Relaxed point defects in LaScS3 (Pnma)

Each is one defect in a periodic cell, named by the atoms that it adds and removes. Nearby atoms may have rearranged, and its site needn't be the most stable one. Unless it was free, the lattice is the bulk crystal's, which may come from another functional.

Mg in place of one Sc atom (La12MgS36Sc11, charge -1), relaxed in r2SCAN:
60
Lattice="-7.2053 0 6.5877 0 -9.6378 6.5877 7.2053 9.6378 6.5877" pbc="T T T"
Sc 0.007 -4.807 3.319
Mg -0.005 -0.006 3.293
S 0.214 -2.413 4.055
S 2.267 0.553 4.497
S 2.248 4.259 4.481
S -1.372 -5.402 5.398
S -1.374 0.527 5.397
S -3.375 -2.42 5.808
La 0.662 2.369 6.305
La 0.677 -7.246 6.406
Sc -3.603 -4.819 6.607
Sc -3.609 0 6.586
Sc 3.602 4.816 6.582
La -0.674 -2.397 6.767
S -3.833 2.417 7.369
S 3.345 2.408 7.374
S 1.367 -4.246 7.772
S 1.372 -0.569 7.784
S -5.839 -0.535 7.776
S 1.372 5.398 7.792
S -2.252 -4.214 8.687
S -2.226 -0.561 8.679
S 4.954 5.372 8.686
S 4.935 9.08 8.677
S -0.218 -7.232 9.122
S -0.233 2.41 9.068
La 2.926 -2.424 9.662
La -4.324 -2.342 9.657
La 2.922 7.243 9.67
Sc -0.012 -4.835 9.85
Sc 0.01 0.004 9.872
Sc 0.002 4.817 9.876
La -2.89 -7.294 10.108
La -2.927 2.383 10.089
La 4.28 2.413 10.095
S 0.237 -2.409 10.659
S 0.227 7.225 10.688
S -4.983 -9.084 11.077
S -4.958 -5.422 11.071
S 2.237 0.569 11.089
S 2.238 4.251 11.085
S -1.36 -5.381 11.967
S -1.341 0.554 11.978
S 5.838 0.564 11.975
S -1.374 4.236 11.958
S -3.361 -2.416 12.376
S 3.854 -2.413 12.383
La 0.674 2.418 12.967
Sc -3.605 -4.826 13.151
Sc -3.601 0 13.152
Sc 3.605 -0.005 13.194
La -0.679 -2.42 13.385
La -0.669 7.268 13.446
S 3.358 2.409 13.973
S 1.346 -0.56 14.363
S 1.357 5.381 14.378
S -2.24 -4.265 15.26
S -2.243 -0.573 15.262
S -0.241 2.405 15.691
Sc -0.011 -0.01 16.47

Mg in place of one Sc atom (La12MgS36Sc11, charge +1), relaxed in r2SCAN:
60
Lattice="-7.2053 0 6.5877 0 -9.6378 6.5877 7.2053 9.6378 6.5877" pbc="T T T"
Mg -0.295 -0.04 3.344
S 0.184 -2.418 3.997
S 2.198 4.176 4.498
S -1.384 -5.373 5.359
S -1.321 0.659 5.419
S -3.384 -2.371 5.844
La 0.676 -7.139 6.387
La 0.547 2.549 6.549
Sc -3.426 0.062 6.581
Sc 3.567 4.821 6.563
La -0.638 -2.454 6.743
La 6.46 7.214 6.893
S 3.327 2.376 7.263
S -3.787 2.463 7.367
S 1.375 -0.511 7.697
S 1.38 -4.282 7.773
S 1.329 5.345 7.8
S -5.519 -0.352 8.17
S -2.219 -4.307 8.633
S -2.128 -0.65 8.637
S 4.915 5.335 8.668
S 4.879 9.039 8.667
S -0.322 -7.261 9.037
S -0.172 2.43 9.26
La -4.24 -2.566 9.713
La 2.908 -2.443 9.655
La 2.921 7.201 9.716
Sc -0.003 -4.904 9.823
Sc 0.005 -0.056 9.859
Sc 7.181 4.834 9.863
Sc -0.008 4.885 9.957
La -2.952 -7.215 10.051
S -4.998 0.297 10.1
La 4.288 2.398 10.101
La -2.884 2.48 10.063
S 0.244 -2.451 10.629
S 0.25 7.253 10.775
S -4.954 -5.339 11.061
S 2.235 0.538 11.074
S 2.252 4.272 11.057
S -4.978 -9.056 11.198
S -1.381 -5.307 11.948
S -1.423 0.531 11.945
S 5.867 0.571 12.039
S -1.373 4.3 12.022
S 3.831 -2.429 12.374
S -3.403 -2.355 12.458
La 0.648 2.396 12.928
Sc -3.579 -4.797 13.167
Sc 3.571 -0.005 13.18
Sc 3.585 4.827 13.154
La -0.65 -2.434 13.345
Sc -3.473 -0.024 13.383
S 3.321 2.411 13.923
S 1.34 5.39 14.342
S 1.344 -0.593 14.407
S -2.234 -4.279 15.298
S -2.209 -0.59 15.357
S -0.233 2.398 15.68
Sc 0.058 0.023 16.543
